Relaxed structures: P42/mnm MgF2(110) on F-43m BP(110)

3 cells of MgF2(110) on 4 of BP(110), with [1-10] along [1-10]; the film is strained by −0.3% and −1.3% in the plane and +0.3% along its normal. The learned potential PET-MAD placed the film on the substrate, for up to three pairs of terminations. DFT then relaxed up to 6 Å on each side of the interface, with the rest of the substrate held and the rest of the film rigid, and the same atoms of each slab alone.

The interface (56 B, 72 F, 36 Mg and 56 P atoms), relaxed in r2SCAN+rVV10:
220
Lattice="6.4021 0 0 0 9.0539 0 0 0 56" pbc="T T F"
P 0.001 1.087 7.066
P 3.201 1.087 7.066
P 0.001 5.614 7.066
P 3.201 5.614 7.066
B 1.602 2.029 7.537
B 4.803 2.029 7.537
B 1.602 6.556 7.537
B 4.803 6.556 7.537
B 0 0.004 8.785
B 3.201 0.004 8.785
P 1.601 3.427 8.807
P 4.802 3.427 8.807
B 0 4.531 8.785
B 3.201 4.531 8.785
P 1.601 7.954 8.807
P 4.802 7.954 8.807
P 0.001 1.128 10.405
P 3.202 1.128 10.405
B 1.602 2.262 10.418
B 4.803 2.262 10.418
P 0.001 5.655 10.405
P 3.202 5.655 10.405
B 1.602 6.789 10.418
B 4.803 6.789 10.418
B 0 0 12.011
B 3.201 0 12.011
P 1.601 3.395 12.011
P 4.802 3.395 12.011
B 0 4.527 12.011
B 3.201 4.527 12.011
P 1.601 7.922 12.011
P 4.802 7.922 12.011
P 0 1.132 13.612
P 3.201 1.132 13.612
B 1.601 2.264 13.612
B 4.802 2.264 13.612
P 0 5.659 13.612
P 3.201 5.659 13.612
B 1.601 6.79 13.612
B 4.802 6.79 13.612
B 0 0 15.213
B 3.201 0 15.213
P 1.601 3.395 15.213
P 4.802 3.395 15.213
B 0 4.527 15.213
B 3.201 4.527 15.213
P 1.601 7.922 15.213
P 4.802 7.922 15.213
P 0 1.132 16.813
P 3.201 1.132 16.813
B 1.601 2.264 16.813
B 4.802 2.264 16.813
P 0 5.659 16.813
P 3.201 5.659 16.813
B 1.601 6.79 16.813
B 4.802 6.79 16.813
B 0 0 18.413
B 3.201 0 18.413
P 1.601 3.395 18.413
P 4.802 3.395 18.413
B 0 4.527 18.413
B 3.201 4.527 18.413
P 1.601 7.922 18.413
P 4.802 7.922 18.413
P 0 1.132 20.014
P 3.201 1.132 20.014
B 1.601 2.264 20.014
B 4.802 2.264 20.014
P 0 5.659 20.014
P 3.201 5.659 20.014
B 1.601 6.79 20.014
B 4.802 6.79 20.014
B 0 0 21.615
B 3.201 0 21.615
P 1.601 3.395 21.615
P 4.802 3.395 21.615
B 0 4.527 21.615
B 3.201 4.527 21.615
P 1.601 7.922 21.615
P 4.802 7.922 21.615
P 3.2 1.125 23.22
P 6.401 1.126 23.217
B 1.602 2.26 23.213
B 4.797 2.261 23.211
P 3.2 5.648 23.241
P 6.4 5.654 23.222
B 1.603 6.78 23.213
B 4.796 6.781 23.208
P 1.603 3.394 24.822
P 4.793 3.393 24.818
B 6.401 4.514 24.817
P 1.602 7.898 24.824
P 4.795 7.898 24.815
B 3.197 9.032 24.809
B 6.401 9.025 24.8
B 3.197 4.524 24.867
P 3.195 1.158 26.41
P 6.4 1.185 26.357
B 1.594 2.27 26.416
B 4.799 2.261 26.402
P 0 5.686 26.432
B 4.792 6.773 26.43
P 3.2 5.646 26.528
B 1.607 6.781 26.453
B 6.394 8.863 27.611
B 0.005 4.269 27.685
B 3.196 8.828 27.704
P 1.571 3.29 28.137
P 4.84 3.28 28.099
B 3.216 4.381 28.065
P 1.547 7.918 28.143
P 4.84 7.904 28.092
F 3.271 4.891 29.571
F 3.33 1.41 30.042
F 3.277 7.593 30.222
Mg 3.438 2.953 31.113
F 5.407 6 31.103
F 5.427 0.021 31.165
F 5.396 3.034 31.221
Mg 3.439 6.074 31.232
Mg 0.275 7.544 31.187
Mg 3.446 0.016 31.333
Mg 0.251 1.528 31.333
F 1.494 3.052 31.34
F 1.472 5.98 31.301
F 1.466 0.034 31.388
Mg 0.226 4.52 31.383
F 3.484 4.499 32.419
F 3.492 1.549 32.592
F 3.513 7.522 32.65
F 0.184 7.52 33.22
F 0.18 1.524 33.277
F 0.174 4.52 33.297
Mg 3.421 1.508 34.549
F 2.149 3.022 34.522
Mg 3.42 4.516 34.496
F 2.152 6.015 34.517
Mg 0.214 9.037 34.532
F 2.15 9.049 34.539
Mg 0.21 3.009 34.587
F 4.678 3.023 34.573
Mg 0.212 6.04 34.559
F 4.68 6.01 34.572
Mg 3.425 7.535 34.571
F 4.685 9.052 34.591
F 0.218 1.5 35.846
F 0.218 4.518 35.846
F 0.218 7.536 35.846
F 3.417 1.501 36.526
F 3.417 4.519 36.526
F 3.417 7.537 36.526
Mg 0.218 1.502 37.813
F 1.483 3.007 37.811
Mg 3.418 3.01 37.813
F 5.354 3.014 37.815
Mg 0.218 4.52 37.813
F 1.483 6.025 37.811
Mg 3.418 6.028 37.813
F 5.354 6.032 37.815
Mg 0.218 7.538 37.813
F 1.483 9.043 37.811
Mg 3.418 9.046 37.813
F 5.354 9.05 37.815
F 3.419 1.5 39.099
F 3.419 4.518 39.099
F 3.419 7.536 39.099
F 0.216 1.501 39.779
F 0.216 4.519 39.779
F 0.216 7.537 39.779
Mg 3.419 1.502 41.066
Mg 0.217 3.01 41.066
F 2.153 3.014 41.068
F 4.684 3.007 41.065
Mg 3.419 4.52 41.066
Mg 0.217 6.028 41.066
F 2.153 6.032 41.068
F 4.684 6.025 41.065
Mg 3.419 7.538 41.066
Mg 0.217 9.046 41.066
F 2.153 9.05 41.068
F 4.684 9.043 41.065
F 0.218 1.5 42.352
F 0.218 4.518 42.352
F 0.218 7.536 42.352
F 3.417 1.501 43.032
F 3.417 4.519 43.032
F 3.417 7.537 43.032
F 1.485 3.009 44.331
Mg 3.417 3.01 44.285
F 5.348 3.009 44.329
F 1.485 6.027 44.331
Mg 3.417 6.028 44.285
F 5.348 6.027 44.329
F 1.485 9.045 44.331
Mg 3.417 9.046 44.285
F 5.348 9.045 44.329
Mg 0.216 1.5 44.371
Mg 0.216 4.518 44.371
Mg 0.216 7.536 44.371
F 3.42 1.5 45.586
F 3.42 4.518 45.586
F 3.42 7.536 45.586
F 0.217 1.501 46.347
F 0.217 4.519 46.347
F 0.217 7.537 46.347
Mg 3.417 1.502 47.49
Mg 3.417 4.52 47.49
Mg 3.417 7.538 47.49
F 2.203 3.01 47.703
F 4.633 3.011 47.711
F 2.203 6.028 47.703
F 4.633 6.029 47.711
F 2.203 9.046 47.703
F 4.633 9.046 47.711
Mg 0.217 3.012 47.762
Mg 0.217 6.03 47.762
Mg 0.217 9.048 47.762
F 0.216 1.502 48.917
F 0.216 4.52 48.917
F 0.216 7.538 48.917

The strained slab of P42/mnm MgF2(110) alone (72 F and 36 Mg atoms), relaxed in r2SCAN+rVV10:
108
Lattice="6.4021 0 0 0 9.0539 0 0 0 32" pbc="T T F"
F 3.4 1.476 6.521
F 3.403 4.494 6.521
F 3.4 7.512 6.521
F 1.415 2.985 7.737
Mg 3.401 2.985 7.661
F 5.388 2.984 7.736
F 1.415 6.002 7.737
Mg 3.401 6.003 7.661
F 5.388 6.003 7.736
F 1.415 9.021 7.738
Mg 3.402 9.021 7.661
F 5.388 9.02 7.735
Mg 0.2 1.476 7.937
Mg 0.2 4.493 7.937
Mg 0.201 7.511 7.938
F 3.401 1.476 9.09
F 3.403 4.494 9.09
F 3.402 7.511 9.09
F 0.2 1.475 9.848
F 0.199 4.493 9.848
F 0.2 7.511 9.848
Mg 3.401 1.475 11.063
Mg 0.2 2.984 11.149
F 2.132 2.984 11.104
F 4.67 2.984 11.106
Mg 3.401 4.493 11.063
Mg 0.2 6.002 11.149
F 2.132 6.002 11.103
F 4.67 6.002 11.105
Mg 3.401 7.511 11.063
Mg 0.2 9.02 11.149
F 2.132 9.02 11.103
F 4.67 9.02 11.105
F 0.2 1.475 12.405
F 0.2 4.493 12.405
F 0.2 7.511 12.405
F 3.399 1.475 13.085
F 3.399 4.493 13.085
F 3.399 7.511 13.085
Mg 0.2 1.476 14.372
F 1.465 2.982 14.371
Mg 3.401 2.984 14.372
F 5.337 2.989 14.374
Mg 0.2 4.494 14.372
F 1.465 6 14.371
Mg 3.401 6.002 14.372
F 5.337 6.007 14.374
Mg 0.2 7.512 14.372
F 1.465 9.018 14.371
Mg 3.401 9.02 14.372
F 5.337 9.025 14.374
F 3.401 1.475 15.659
F 3.401 4.493 15.659
F 3.401 7.511 15.659
F 0.198 1.475 16.339
F 0.198 4.493 16.339
F 0.198 7.511 16.339
Mg 3.401 1.476 17.625
Mg 0.2 2.984 17.625
F 2.136 2.989 17.628
F 4.666 2.982 17.624
Mg 3.401 4.494 17.625
Mg 0.2 6.002 17.625
F 2.136 6.007 17.628
F 4.666 6 17.624
Mg 3.401 7.512 17.625
Mg 0.2 9.02 17.625
F 2.136 9.025 17.628
F 4.666 9.018 17.624
F 0.2 1.475 18.912
F 0.2 4.493 18.912
F 0.2 7.511 18.912
F 3.399 1.475 19.592
F 3.399 4.493 19.592
F 3.399 7.511 19.592
Mg 3.399 2.984 20.844
Mg 3.399 6.002 20.844
Mg 3.399 9.02 20.844
Mg 0.198 1.475 20.931
F 1.467 2.983 20.89
F 5.331 2.983 20.888
Mg 0.198 4.493 20.931
F 1.467 6.001 20.89
F 5.331 6.001 20.888
Mg 0.198 7.511 20.931
F 1.467 9.019 20.89
F 5.331 9.019 20.888
F 3.403 1.475 22.145
F 3.403 4.493 22.145
F 3.403 7.511 22.145
F 0.199 1.476 22.906
F 0.199 4.494 22.906
F 0.199 7.511 22.906
Mg 3.4 1.476 24.05
Mg 3.4 4.494 24.05
Mg 3.4 7.512 24.05
Mg 0.199 2.986 24.321
F 2.185 2.984 24.263
F 4.615 2.985 24.27
Mg 0.199 6.005 24.321
F 2.185 6.002 24.263
F 4.615 6.003 24.27
Mg 0.199 9.023 24.321
F 2.185 9.02 24.263
F 4.615 9.021 24.27
F 0.198 1.477 25.477
F 0.198 4.495 25.477
F 0.198 7.513 25.477
